Relaxed surfaces of Ba3Ag4 (R-3)

Miller indices refer to the conventional cell with roughly a = 15.4 Å, c = 6.6 Å. A slab's termination, or an adsorbate's site, needn't be the most stable one. Unless it was free, the lattice is the bulk crystal's, which may come from another functional.

A (11-20) slab (32 Ag and 24 Ba atoms), relaxed in r2SCAN+rVV10 with the first 24 atoms held:
56
Lattice="6.493 0 0 -2.1643 17.7146 0 0 0 31.1413" pbc="T T F"
Ba -0.609 5.078 12.74
Ba 1.556 13.935 12.74
Ag 6.061 1.417 12.886
Ag 1.732 10.274 12.886
Ba 2.773 2.301 13.593
Ba 4.937 11.159 13.593
Ag -0.432 8.26 14.305
Ag 1.732 17.117 14.305
Ba 2.773 7.205 14.717
Ba -1.556 16.062 14.717
Ag 1.082 4.429 15.571
Ag 4.329 4.429 15.571
Ag 0 13.286 15.571
Ag 3.247 13.286 15.571
Ba 5.884 1.652 16.424
Ba 1.556 10.51 16.424
Ag 2.596 0.597 16.837
Ag 4.761 9.455 16.837
Ba -0.609 6.556 17.548
Ba 1.556 15.413 17.548
Ag 2.596 7.441 18.256
Ag -1.732 16.298 18.256
Ba 2.773 3.78 18.402
Ba 4.937 12.637 18.402
Ag 3.116 16.692 7.853
Ag 4.338 1.556 8.316
Ba 3.972 5.369 8.615
Ba -0.346 15.016 8.633
Ag 2.886 14.348 9.411
Ba 1.098 1.919 9.48
Ag 0.688 5.16 9.646
Ba 3.441 11.15 9.793
Ag 4.44 2.903 10.747
Ba 0.531 8.294 10.729
Ag 0.148 11.862 10.676
Ba 2.543 17.183 10.915
Ag -1.678 14.111 11.496
Ag 2.7 5.283 11.598
Ag 3.809 8.039 11.678
Ag -0.669 16.901 11.694
Ag 4.997 0.814 19.447
Ag 0.519 9.676 19.463
Ag 1.628 12.432 19.543
Ag 6.007 3.603 19.645
Ba 1.785 0.532 20.226
Ba 3.798 9.42 20.412
Ag -0.111 14.812 20.395
Ag 4.18 5.853 20.465
Ba 0.888 6.564 21.348
Ag 3.64 12.555 21.496
Ag 1.443 3.367 21.73
Ba 3.231 15.796 21.661
Ba 4.674 2.699 22.508
Ba 0.356 12.346 22.526
Ag -0.009 16.159 22.826
Ag 1.212 1.022 23.288

A (02-21) slab (48 Ag and 36 Ba atoms), relaxed in r2SCAN+rVV10 with the first 30 atoms held:
84
Lattice="9.8585 0 0 4.1565 19.2738 0 0 0 29.7301" pbc="T T F"
Ag 4.929 6.106 12.543
Ag 7.007 15.742 12.543
Ba 1.752 6.893 12.918
Ba 3.83 16.53 12.918
Ba 3.701 3.12 13.202
Ba 5.779 12.757 13.202
Ag 10.462 3.527 13.843
Ag 12.54 13.164 13.843
Ag 1.354 0.338 13.983
Ag 3.433 9.975 13.983
Ba 7.68 1.339 14.134
Ba 9.758 10.976 14.134
Ag 8.396 8.101 14.355
Ag 10.474 17.738 14.355
Ag 6.355 4.34 14.865
Ag 8.433 13.977 14.865
Ag 4.313 0.579 15.375
Ag 6.392 10.216 15.375
Ba 5.029 7.341 15.596
Ba 7.107 16.977 15.596
Ag 11.355 8.342 15.748
Ag 13.433 17.979 15.748
Ag 2.248 5.153 15.888
Ag 4.326 14.79 15.888
Ba 9.008 5.56 16.528
Ba 11.087 15.197 16.528
Ba 1.099 1.787 16.812
Ba 3.177 11.424 16.812
Ag 7.78 2.574 17.187
Ag 9.858 12.211 17.187
Ba 3.152 14.572 8.062
Ba 7.935 10.443 8.309
Ba 6.254 0.267 8.374
Ba 10.47 6.455 8.763
Ag 8.171 3.647 9.311
Ba 5.043 4.855 9.278
Ba 7.421 14.748 9.273
Ag 10.346 13.3 9.502
Ag 10.436 16.379 9.51
Ag 12.963 17.503 9.513
Ag 7.414 7.248 9.567
Ag 5.4 12.141 9.911
Ag 3.539 2.11 10.021
Ag 3.585 7.51 10.327
Ag 5.659 17.193 10.355
Ba 10.063 1.188 10.636
Ba 12.072 10.646 10.558
Ag 1.546 4.131 10.9
Ag 6.392 2.127 11.008
Ag 8.455 11.832 11.085
Ag 3.289 13.656 11.117
Ag 9.202 8.807 11.182
Ag 11.315 18.496 11.488
Ba 6.06 9.173 11.929
Ba 8.178 18.718 11.936
Ba 8.106 5.238 12.173
Ba 10.184 14.924 12.344
Ba 4.603 3.392 17.386
Ba 6.682 13.079 17.557
Ba 8.728 9.144 17.801
Ba 10.766 18.873 17.794
Ag 7.629 19.094 18.242
Ag 5.585 9.51 18.548
Ag 1.64 4.661 18.613
Ag 6.332 6.484 18.645
Ag 8.396 16.189 18.723
Ag 3.383 14.186 18.83
Ba 4.725 17.129 19.094
Ba 2.716 7.67 19.172
Ag 9.129 1.124 19.375
Ag 11.203 10.806 19.403
Ag 11.249 16.206 19.709
Ag 9.387 6.176 19.819
Ag 1.825 0.814 20.217
Ag 4.352 1.938 20.22
Ag 4.442 5.017 20.228
Ag 7.373 11.068 20.163
Ag 6.616 14.67 20.419
Ba 7.366 3.569 20.457
Ba 9.745 13.462 20.452
Ba 4.318 11.862 20.967
Ba 6.853 7.874 21.421
Ba 8.533 18.05 21.356
Ba 1.777 3.745 21.668

A (3-2-12) slab (32 Ag and 24 Ba atoms), relaxed in r2SCAN+rVV10 with the first 28 atoms held:
56
Lattice="9.8585 0 0 2.851 16.413 0 0 0 25.4505" pbc="T T F"
Ag 11.247 11.836 10.626
Ba 7.68 5.999 10.796
Ba 4.603 9.978 10.892
Ag 7.177 2.334 11.213
Ba 4.079 3.093 11.206
Ag 4.348 13.145 11.159
Ag 1.425 1.037 11.362
Ag 7.78 9.243 11.362
Ba 11.481 15.393 11.518
Ag 8.383 16.152 11.511
Ag 1.354 5.341 11.566
Ba 10.958 8.509 11.832
Ba 7.88 12.487 11.928
Ag 4.313 6.65 12.098
Ag 6.318 4.666 13.353
Ba 5.602 15.242 13.522
Ba 9.532 2.808 13.618
Ag 9.277 5.976 13.885
Ag 5.099 11.578 13.939
Ba 11.859 12.336 13.932
Ag 2.851 2.073 14.088
Ag 9.206 10.28 14.088
Ba 6.552 8.224 14.244
Ag 3.454 8.982 14.238
Ag 9.135 14.584 14.292
Ba 6.028 1.339 14.559
Ba 2.951 5.318 14.655
Ag 12.094 15.894 14.824
Ag 3.843 2.643 8.019
Ba 2.865 12.96 8.046
Ba 6.798 0.582 8.207
Ba 8.86 10.416 8.311
Ba 3.757 6.328 8.585
Ag 6.333 3.752 8.81
Ag 2.075 9.493 8.793
Ag 2.957 16.391 8.815
Ag 6.464 8.285 8.879
Ba 10.183 3.28 8.987
Ag 10.387 7.018 9.01
Ag 6.203 12.387 9.083
Ba 6.044 15.65 9.169
Ag 9.322 13.773 9.326
Ag 4.16 13.957 16.125
Ba 7.438 12.08 16.282
Ag 10.102 4.299 16.441
Ag 7.279 15.343 16.368
Ba 10.306 8.037 16.464
Ag 4.167 3.031 16.572
Ag 4.298 7.565 16.641
Ag 10.525 11.338 16.635
Ag 8.556 1.824 16.657
Ba 6.874 4.988 16.866
Ba 1.771 0.901 17.14
Ba 3.833 10.735 17.243
Ag 6.788 8.674 17.431
Ba 10.618 14.769 17.404

A (4-3-11) slab (32 Ag and 24 Ba atoms), relaxed in r2SCAN+rVV10 with the first 24 atoms held:
56
Lattice="9.8585 0 0 -0.7727 13.9629 0 0 0 27.8494" pbc="T T F"
Ag 5.619 12.683 11.874
Ba 3.83 5.493 12.092
Ag 0.724 10.792 12.146
Ag 2.682 2.011 12.339
Ba 8.236 7.909 12.336
Ba 4.257 9.898 12.622
Ag 7.007 4.874 12.707
Ba 8.986 13.814 12.792
Ba 5.779 1.84 13.079
Ag 1.475 7.738 13.075
Ba 0.326 4.256 13.322
Ag 2.66 12.919 13.268
Ag 7.623 11.029 13.54
Ag 5.582 7.312 14.309
Ag 3.541 3.595 15.079
Ba 0.979 10.367 15.297
Ag 8.504 1.704 15.351
Ag -0.169 6.885 15.544
Ba 5.385 12.784 15.54
Ba 2.178 0.81 15.827
Ag 4.157 9.749 15.912
Ba 6.907 4.725 15.997
Ba 2.928 6.714 16.283
Ag 8.482 12.613 16.28
Ag 0.722 11.642 7.867
Ba 6.897 0.629 8.998
Ag 3.331 5.52 9
Ag 8.724 7.734 9.122
Ag -0.589 13.803 9.096
Ba 1.097 3.04 9.194
Ba 6.751 5.145 9.181
Ba 2.173 8.811 9.171
Ag 4.831 11.054 9.568
Ag 5.685 8.275 9.919
Ba 8.044 10.899 9.868
Ag 4.33 2.813 10.069
Ba 2.432 13.292 10.175
Ag 0.778 6.163 10.518
Ag 8.195 2.851 11.087
Ba 7.319 9.075 16.474
Ag 0.432 3.978 16.607
Ag 5.491 1.921 16.804
Ag 2.765 12.053 17.641
Ag 0.628 8.432 18.05
Ba 8.866 1.306 18.458
Ag 6.785 11.763 18.5
Ba 3.129 3.569 18.758
Ag 5.47 6.394 18.765
Ag 2.201 0.248 18.995
Ag 6.385 3.546 19.062
Ba 4.163 9.556 19.308
Ba 8.943 5.929 19.363
Ag 2.473 6.761 19.503
Ag 7.426 8.942 19.617
Ba -0.031 11.331 19.579
Ba 5.285 0.034 19.768

A (11-20) slab (16 Ag and 12 Ba atoms), relaxed in r2SCAN+rVV10 with the first 10 atoms held:
28
Lattice="6.493 0 0 2.1643 8.8573 0 0 0 30.2877" pbc="T T F"
Ba 5.884 5.078 12.74
Ag 6.061 1.417 12.886
Ba 2.773 2.301 13.593
Ag 6.061 8.26 14.305
Ba 2.773 7.205 14.717
Ag 1.082 4.429 15.571
Ag 4.329 4.429 15.571
Ba 5.884 1.652 16.424
Ag 2.596 0.597 16.837
Ba 5.884 6.556 17.548
Ag 7.375 7.636 7.863
Ag 4.438 1.411 8.323
Ba 3.988 5.941 8.589
Ba 1.162 2.032 9.526
Ag 7.207 5.347 9.492
Ag 4.411 3.007 10.605
Ba 6.925 8.29 10.915
Ag 2.682 5.251 11.518
Ag 3.702 8.051 11.701
Ag 2.567 7.428 18.268
Ba 2.778 3.766 18.354
Ag 4.843 0.838 19.448
Ag 6.015 3.613 19.516
Ba 1.634 0.54 20.375
Ag 4.064 5.853 20.446
Ba 7.297 6.723 21.38
Ag 1.595 3.634 21.484
Ba 4.773 3.012 22.371

A (4-3-11) slab (64 Ag and 48 Ba atoms), relaxed in r2SCAN+rVV10 with the first 50 atoms held:
112
Lattice="13.9843 0 0 1.0895 19.6868 0 0 0 28.619" pbc="T T F"
Ba 5.817 5.716 12.092
Ag 11.281 8.524 12.146
Ba 6.362 15.559 12.092
Ag 11.825 18.368 12.146
Ba 7.987 1.183 12.336
Ag 2.404 7.055 12.339
Ba 8.532 11.027 12.336
Ag 2.949 16.898 12.339
Ba 10.193 5.046 12.622
Ba 10.738 14.89 12.622
Ag 5.025 2.577 12.707
Ag 5.569 12.421 12.707
Ba 13.841 0.108 12.792
Ba 14.385 9.952 12.792
Ba 2.062 3.971 13.079
Ag 8.19 7.943 13.075
Ba 2.607 13.815 13.079
Ag 8.734 17.786 13.075
Ag 13.297 6.474 13.268
Ba 4.777 9.282 13.322
Ag 13.842 16.317 13.268
Ba 5.321 19.126 13.322
Ag 11.135 1.622 13.54
Ag 11.68 11.466 13.54
Ag 7.537 3.866 14.309
Ag 8.082 13.709 14.309
Ag 3.939 6.109 15.079
Ag 4.483 15.953 15.079
Ba 10.842 8.293 15.297
Ba 11.387 18.136 15.297
Ag 1.776 1.258 15.351
Ag 2.321 11.101 15.351
Ba 13.011 3.76 15.54
Ag 7.429 9.632 15.544
Ba 13.556 13.604 15.54
Ag 7.973 19.476 15.544
Ba 1.233 7.624 15.827
Ba 1.778 17.467 15.827
Ag 10.049 5.155 15.912
Ag 10.594 14.998 15.912
Ba 4.881 2.685 15.997
Ba 5.426 12.529 15.997
Ag 12.67 0.677 16.28
Ba 7.087 6.549 16.283
Ag 13.214 10.52 16.28
Ba 7.632 16.392 16.283
Ba 9.256 2.016 16.527
Ag 4.338 9.051 16.473
Ba 9.801 11.86 16.527
Ag 4.882 18.894 16.473
Ag 12.583 18.337 7.888
Ba 1.395 12.981 8.83
Ba 0.772 2.933 8.996
Ag 6.168 5.845 8.985
Ba 3.819 8.324 9.012
Ag 6.322 16.065 8.983
Ag 7.8 0.562 9.088
Ag 8.463 10.613 9.12
Ag 14.833 19.531 9.073
Ba 5.295 2.632 9.228
Ba 5.85 12.616 9.248
Ba 9.731 16.939 9.164
Ba 3.991 18.426 9.197
Ba 9.191 7.247 9.335
Ag 11.917 14.215 9.546
Ag 11.339 4.501 9.58
Ag 1.071 9.926 9.673
Ba 10.93 1.27 9.839
Ag 8.388 3.923 9.903
Ba 11.746 11.008 9.85
Ag 9.153 13.409 9.874
Ag 3.115 5.271 10.095
Ag 3.659 15.24 10.068
Ba 13.781 6.776 10.154
Ba 14.184 16.556 10.189
Ag 7.165 18.543 10.51
Ag 6.695 8.845 10.562
Ag 3.329 11.2 10.943
Ag 2.875 1.486 11.122
Ag 12.894 3.483 11.848
Ag 13.46 13.281 11.832
Ag 2.158 4.295 16.787
Ag 2.724 14.092 16.771
Ag 12.744 16.089 17.497
Ag 12.29 6.376 17.676
Ag 8.924 8.731 18.057
Ag 9.543 18.719 18.109
Ba 1.435 1.019 18.43
Ba 1.837 10.799 18.465
Ag 12.503 12.305 18.523
Ag 11.959 2.335 18.551
Ag 6.466 4.166 18.745
Ag 7.23 13.652 18.716
Ba 3.873 6.567 18.769
Ba 4.688 16.305 18.78
Ag 0.563 7.649 18.946
Ag 4.28 13.074 19.039
Ag 3.701 3.36 19.073
Ba 6.428 10.328 19.284
Ba 9.769 4.959 19.371
Ba 10.323 14.943 19.391
Ba 12.717 18.836 19.422
Ba 5.888 0.636 19.455
Ag 7.156 6.962 19.499
Ag 7.819 17.013 19.531
Ag 1.875 17.731 19.546
Ag 9.296 1.51 19.636
Ba 11.8 9.252 19.607
Ag 9.45 11.73 19.634
Ba 0.862 14.642 19.623
Ba 14.223 4.594 19.789
Ag 4.125 18.925 20.731

A (05-51) slab (64 Ag and 48 Ba atoms), relaxed in r2SCAN+rVV10 with the first 25 atoms held:
112
Lattice="13.9843 0 0 5.5693 12.8274 0 0 0 35.4966" pbc="T T F"
Ag 6.801 5.976 15.72
Ba 9.906 7.519 15.988
Ag 11.909 4.601 16.274
Ag 7.2 9.172 16.334
Ba 15.322 3.242 16.369
Ag 17.586 11.537 16.519
Ag 8.418 1.074 16.703
Ba 14.281 7.003 16.669
Ag 3.71 5.645 16.764
Ba 5.713 2.727 17.049
Ag 8.818 4.27 17.318
Ag 0.545 0.357 17.748
Ba 9.076 11.742 17.737
Ba 11.567 1.8 17.76
Ag 11.825 9.272 18.179
Ba 14.93 10.815 18.448
Ag 16.933 7.897 18.733
Ba 6.362 6.539 18.828
Ag 12.225 12.468 18.793
Ag 3.057 2.005 18.978
Ba 5.321 10.3 19.128
Ag 13.443 4.37 19.163
Ag 8.734 8.941 19.223
Ba 10.738 6.023 19.508
Ag 13.842 7.567 19.777
Ag 13.55 0.357 7.868
Ba 8.279 12.016 8.022
Ag 10.507 9.566 8.315
Ba 13.863 10.043 8.541
Ag 1.475 2.072 8.988
Ba 10.49 6.212 9.064
Ag 4.405 2.41 9.216
Ba 5.868 5.945 9.163
Ba 4.607 10.073 9.167
Ag 16.302 7.733 9.417
Ag 11.364 12.156 9.372
Ag 7.982 8.885 9.491
Ag 13.147 4.003 9.589
Ag 13.627 6.889 9.971
Ba 7.868 1.896 10.195
Ba 2.277 4.705 10.575
Ag 15.915 11.655 10.756
Ba 13.113 1.014 11.073
Ag 10.716 3.547 11.154
Ag 8.224 5.054 11.321
Ag 7.048 10.984 11.276
Ba 10.69 9.626 11.519
Ag 4.038 7.445 11.726
Ag 13.141 11.884 11.707
Ba 3.814 0.58 11.752
Ag 18.224 10.421 12.328
Ba 15.07 8.849 12.374
Ag 10.228 6.507 12.555
Ba 7.196 8.045 12.764
Ba 13.116 5.024 12.852
Ag 1.692 2.703 13.269
Ba 5.144 4.24 13.302
Ag 6.777 1.222 13.681
Ba 15.775 12.814 13.819
Ag 12.258 7.988 13.931
Ag 16.292 5.677 14.029
Ba 9.227 3.72 14.223
Ag 9.002 10.647 14.405
Ag 12.657 2.3 14.477
Ba 6.235 12.246 14.531
Ag 3.928 0.868 14.88
Ba 4.172 8.373 15.232
Ba 12.236 11.204 15.245
Ag 15.412 10.037 15.43
Ba 8.533 2.075 20.073
Ag 5.493 3.58 20.149
Ba 2.573 5.139 20.277
Ag 17.057 12.363 20.469
Ag 11.677 3.098 21.033
Ba 14.404 1.204 21.064
Ag 7.986 11.098 21.134
Ag 7.849 5.007 21.157
Ba 11.455 9.817 21.216
Ba 4.786 0.77 21.599
Ag 4.429 7.851 21.667
Ag 13.541 12.257 21.798
Ba 15.669 9.455 22.319
Ag 5.102 10.814 22.328
Ba 7.71 8.165 22.567
Ba 13.609 5.376 22.857
Ag 10.797 7.163 23.026
Ag 2.417 2.911 23.196
Ba 10.687 0.679 23.26
Ba 5.38 4.658 23.304
Ag 7.36 1.718 23.666
Ag 16.765 6.455 23.837
Ba 9.615 4.273 23.876
Ag 12.816 8.588 24.189
Ag 10.193 9.759 24.247
Ag 13.718 2.203 24.364
Ba 7.877 12.292 24.557
Ag 18.677 12.258 24.709
Ag 4.726 1.827 24.831
Ba 4.753 9.037 25.25
Ba 12.687 11.734 25.328
Ag 7.217 6.455 25.602
Ag 16.121 11.204 25.662
Ag 8.006 9.138 25.811
Ag 12.664 4.374 25.947
Ag 9.121 1.5 25.958
Ag 4.415 5.948 26.205
Ba 2.077 3.632 26.261
Ba 15.029 7.768 26.432
Ba 10.569 7.183 26.506
Ba 6.744 3.49 27.112
Ag 10.142 3.867 27.075
Ba 12.129 1.19 27.281

A (01-12) slab (32 Ag and 24 Ba atoms), relaxed in r2SCAN+rVV10 with the first 22 atoms held:
56
Lattice="9.1179 0 0 0 15.3413 0 0 0 27.6589" pbc="T T F"
Ag 8.773 8.937 11.827
Ag 5.062 12.656 11.81
Ba 5.249 0.854 12.037
Ba 1.353 5.693 12.06
Ag 7.192 3.951 12.33
Ba 2.789 10.502 12.411
Ag 4.173 3.72 12.931
Ba 8.576 12.51 12.85
Ba 0.895 1.978 13.201
Ba 6.116 6.817 13.224
Ag 2.592 14.075 13.434
Ag 6.303 10.356 13.451
Ag 7.577 0 14.207
Ag 3.018 7.671 14.207
Ag 3.444 1.266 14.981
Ag 8.85 4.986 14.963
Ba 9.037 8.524 15.191
Ba 5.141 13.364 15.214
Ag 1.862 11.622 15.484
Ba 6.577 2.831 15.565
Ba 3.247 4.84 16.004
Ag 7.961 11.39 16.085
Ag 0.23 15.291 7.248
Ag 4.11 8.379 8.243
Ba 0.952 8.247 8.623
Ba 6.829 13.745 8.781
Ag 4.777 1.486 8.916
Ag 1.383 4.94 8.999
Ba 8.352 2.496 9.187
Ag 3.191 10.965 9.175
Ba 4.792 5.078 9.378
Ba 2.19 14.304 9.808
Ag 0.386 11.222 9.92
Ba 6.23 9.765 10.167
Ag 7.888 6.054 10.261
Ag 2.658 2.731 10.403
Ag 3.641 7.738 10.979
Ag 8.311 15.299 11.367
Ba 4.724 9.673 16.241
Ba 0.896 14.489 16.339
Ag 1.012 2.624 16.729
Ag 6.295 6.449 16.688
Ag 6.934 0.004 17.1
Ag 2.367 7.675 17.202
Ag 3.465 12.62 18.036
Ag 7.136 9.007 18.227
Ba 8.918 5.696 18.342
Ba 3.899 0.894 18.465
Ag 5.613 4.014 18.495
Ba 1.193 10.395 18.729
Ag 2.58 3.849 19.016
Ba 6.862 12.648 19.078
Ag 4.596 10.27 19.366
Ba 8.582 1.647 19.521
Ag 1.272 13.838 19.486
Ba 4.574 6.891 19.624

A (10-10) slab (24 Ag and 18 Ba atoms), relaxed in r2SCAN+rVV10 with the first 16 atoms held:
42
Lattice="6.493 0 0 0 15.3413 0 0 0 29.2599" pbc="T T F"
Ba 0.609 5.693 12.329
Ba 5.884 1.978 12.503
Ba 3.72 8.524 12.978
Ag 3.897 4.986 13.213
Ag 2.596 11.39 13.811
Ag 0.432 8.937 14.033
Ba 5.884 12.51 13.981
Ag 1.082 0 14.63
Ag 4.329 0 14.63
Ag 1.732 6.405 15.227
Ba 2.773 2.831 15.279
Ag 6.061 3.951 15.449
Ag 4.761 10.356 16.047
Ba 4.937 6.817 16.282
Ba 2.773 13.364 16.757
Ba 1.556 9.648 16.931
Ba 4.403 12.876 8.168
Ba 1.019 0.96 8.502
Ag 1.224 13.092 9.039
Ba 4.06 4.635 9.344
Ag 4.266 0.937 9.689
Ag 0.797 3.842 9.769
Ag 2.301 7.398 10.047
Ag 5.192 7.684 10.168
Ba 0.807 10.302 10.722
Ag 5.812 14.061 10.818
Ag 4.075 11.562 11.258
Ag 2.669 2.658 11.546
Ba 2.633 14.407 11.909
Ba 6.024 0.934 17.351
Ag 5.988 12.683 17.714
Ag 4.583 3.78 18.002
Ag 2.845 1.281 18.442
Ba 1.358 5.039 18.538
Ag 3.465 7.657 19.092
Ag 6.356 7.943 19.213
Ag 1.368 11.499 19.491
Ag 4.391 14.404 19.571
Ba 4.597 10.707 19.916
Ag 0.941 2.249 20.221
Ba 1.145 14.381 20.758
Ba 4.255 2.465 21.091

A (5-3-22) slab (40 Ag and 30 Ba atoms), relaxed in r2SCAN+rVV10 with the first 20 atoms held:
70
Lattice="12.3855 0 0 -4.5385 16.0286 0 0 0 26.583" pbc="T T F"
Ag -0.642 3.485 11.547
Ag 2.683 14.117 11.726
Ba 8.745 1.413 12.017
Ba 4.065 11.31 12.344
Ag 5.588 14.634 12.635
Ag 1.066 9.237 12.814
Ba 5.917 4.692 13.077
Ba 1.757 5.591 13.102
Ag 4.02 7.839 13.091
Ag 3.308 2.69 13.292
Ag 7.232 10.705 13.292
Ba 0.7 0.689 13.506
Ag -1.941 13.571 13.492
Ba 0.321 15.818 13.481
Ag 1.012 12.172 13.769
Ag 8.876 6.775 13.948
Ba -1.986 10.099 14.239
Ba 10.257 3.968 14.566
Ag -0.605 7.292 14.857
Ag 7.259 1.895 15.036
Ba 8.571 10.443 7.742
Ag 6.022 8.262 8.183
Ba 10.509 3.789 8.632
Ba 6.257 4.755 8.667
Ag -2.316 13.68 8.661
Ag 8.818 7.103 8.909
Ag -1.148 8.879 8.866
Ag 7.703 1.712 8.963
Ba 5.044 14.68 8.998
Ba 0.844 15.334 9
Ag 5.409 10.926 9.217
Ba 2.506 8.669 9.304
Ag 2.855 12.281 9.46
Ag 1.118 5.448 9.83
Ba 2.326 2.412 10.073
Ag 11.705 0.694 10.579
Ag 3.856 5.986 10.638
Ba -0.295 11.838 10.737
Ag 5.562 2.114 10.859
Ag 9.384 9.947 10.929
Ag -1.924 15.119 11.026
Ba 7.956 12.979 11.075
Ag 8.714 4.951 11.215
Ba 6.747 8.13 11.234
Ba -1.305 7.102 11.438
Ba 3.384 14.308 15.145
Ba 7.717 13.279 15.349
Ag 10.288 0.43 15.368
Ba 6.508 8.43 15.508
Ag 4.002 6.291 15.557
Ag 1.055 3.266 15.724
Ag 5.08 11.462 15.654
Ba 2.373 9.571 15.846
Ag -1.777 15.423 15.945
Ag 7.297 4.687 16.004
Ba 4.291 2.969 16.51
Ag 0.961 15.961 16.753
Ag -0.776 9.128 17.123
Ba -0.428 12.74 17.279
Ag 9.055 10.483 17.366
Ag 11.299 3.669 17.62
Ba 1.234 6.075 17.583
Ba 9.42 6.729 17.585
Ag 3.226 12.531 17.717
Ag 5.646 14.306 17.674
Ba 0.36 0.625 17.916
Ag 4.394 7.729 17.922
Ba 8.493 1.592 17.951
Ag 8.442 13.147 18.4
Ba 5.893 10.966 18.841

A (14-50) slab (32 Ag and 24 Ba atoms), relaxed in r2SCAN+rVV10 with the first 28 atoms held:
56
Lattice="6.493 0 0 2.1643 23.4342 0 0 0 25.7451" pbc="T T F"
Ag 3.897 1.38 10.799
Ag 6.925 5.415 10.857
Ba 4.937 8.503 10.986
Ba 1.556 11.406 11.089
Ba 3.72 15.51 11.321
Ag 6.925 14.378 11.365
Ag 2.164 18.413 11.423
Ag 5.411 18.413 11.423
Ba 7.102 21.315 11.525
Ag 3.897 22.447 11.481
Ba 0.609 1.985 11.757
Ba 3.72 4.888 11.859
Ag 1.732 7.976 11.989
Ag 4.761 12.01 12.047
Ag 6.061 9.75 13.698
Ag 2.596 13.784 13.756
Ba 7.102 16.873 13.886
Ba 3.72 19.775 13.988
Ba 3.72 0.445 14.22
Ag 2.164 3.348 14.322
Ag 5.411 3.348 14.322
Ag 2.596 22.747 14.264
Ba 0.609 6.25 14.424
Ag 3.897 7.382 14.38
Ba 2.773 10.354 14.656
Ba 5.884 13.257 14.759
Ag 3.897 16.345 14.888
Ag 6.925 20.38 14.946
Ba 5.665 3.115 8.138
Ag 3.673 16.113 8.13
Ba 2.679 0.177 8.158
Ba 1.763 6.945 8.295
Ag 6.971 20.847 8.252
Ag 6.657 9.887 8.448
Ag 3.08 10.038 8.525
Ba 5.07 12.78 8.482
Ba 6.945 17.094 8.779
Ag 4.942 6.068 8.895
Ag 1.865 14.045 8.914
Ba 3.712 19.826 8.937
Ag 2.401 3.496 9.205
Ag 8.183 23.272 9.21
Ag 1.928 18.264 16.54
Ag 4.803 21.923 16.536
Ba 0.616 1.934 16.808
Ag 2.464 7.716 16.831
Ag 5.879 15.693 16.85
Ba 3.876 4.667 16.966
Ag 1.248 11.723 17.22
Ba 5.752 8.98 17.263
Ag 4.164 11.874 17.297
Ag 3.851 0.913 17.493
Ba 2.566 14.815 17.451
Ag 0.656 5.648 17.616
Ba 5.156 18.645 17.607
Ba 8.142 21.583 17.587

A (25-70) slab (40 Ag and 30 Ba atoms), relaxed in r2SCAN+rVV10 with the first 27 atoms held:
70
Lattice="6.493 0 0 -2.1643 31.9354 0 0 0 26.2755" pbc="T T F"
Ag 4.761 2.279 11.23
Ag -0.432 30.191 11.539
Ba 1.556 27.104 11.69
Ag -0.432 21.219 11.846
Ba -1.556 24.204 11.852
Ba 2.773 20.096 11.993
Ag 1.082 17.196 12.155
Ag 4.329 17.196 12.155
Ba -0.609 14.296 12.317
Ba 3.72 10.188 12.458
Ag 2.596 13.173 12.464
Ba 0.609 7.288 12.62
Ag 2.596 4.201 12.771
Ag 6.061 0.178 13.08
Ag 0.432 10.877 13.357
Ag 3.897 6.854 13.666
Ba 5.884 3.766 13.817
Ba 2.773 0.866 13.979
Ag 1.732 29.817 13.974
Ba -1.556 28.694 14.121
Ag 0 25.794 14.282
Ag 3.247 25.794 14.282
Ba 1.556 22.894 14.444
Ba -0.609 18.786 14.586
Ag 4.761 21.771 14.591
Ba 2.773 15.886 14.747
Ag 4.761 12.799 14.899
Ag 3.369 30.991 7.588
Ba -0.214 29.067 7.977
Ba 3.403 25.211 8.154
Ba 0.443 22.135 8.433
Ag 3.014 28.378 8.529
Ag 4.579 1.428 8.617
Ag 2.627 19.385 8.78
Ag -0.656 14.593 9.087
Ag 0.12 25.534 9.188
Ag 3.765 21.927 9.494
Ba 2.609 15.651 9.628
Ba -0.617 18.399 9.557
Ba 0.735 11.276 9.74
Ba 1.361 1.375 9.857
Ba 3.858 5.325 9.953
Ag 2.376 8.384 9.965
Ag 5.24 8.514 10.037
Ag 4.022 12.63 10.055
Ag -1.645 27.583 10.552
Ba 2.726 30.705 10.682
Ag 0.521 4.363 10.832
Ag 1.731 23.567 10.916
Ag 1.822 8.825 15.165
Ag 2.588 19.464 15.522
Ag 5.995 6.539 15.635
Ag -0.497 15.448 15.799
Ba 1.586 12.277 15.862
Ba 5.049 9.509 16.204
Ba 2.646 5.538 16.341
Ag 1.246 2.44 16.422
Ag 0.304 30.354 16.392
Ag 4.158 2.579 16.486
Ba 3.593 31.649 16.724
Ba 1.714 27.33 16.801
Ag 0.512 21.116 16.934
Ba -1.548 24.602 16.883
Ag 4.139 17.49 17.251
Ag -1.506 28.364 17.346
Ag 1.694 23.64 17.66
Ag 1.496 14.879 17.752
Ba 3.847 20.904 18.012
Ba 0.872 17.919 18.313
Ba 4.697 14.206 18.426
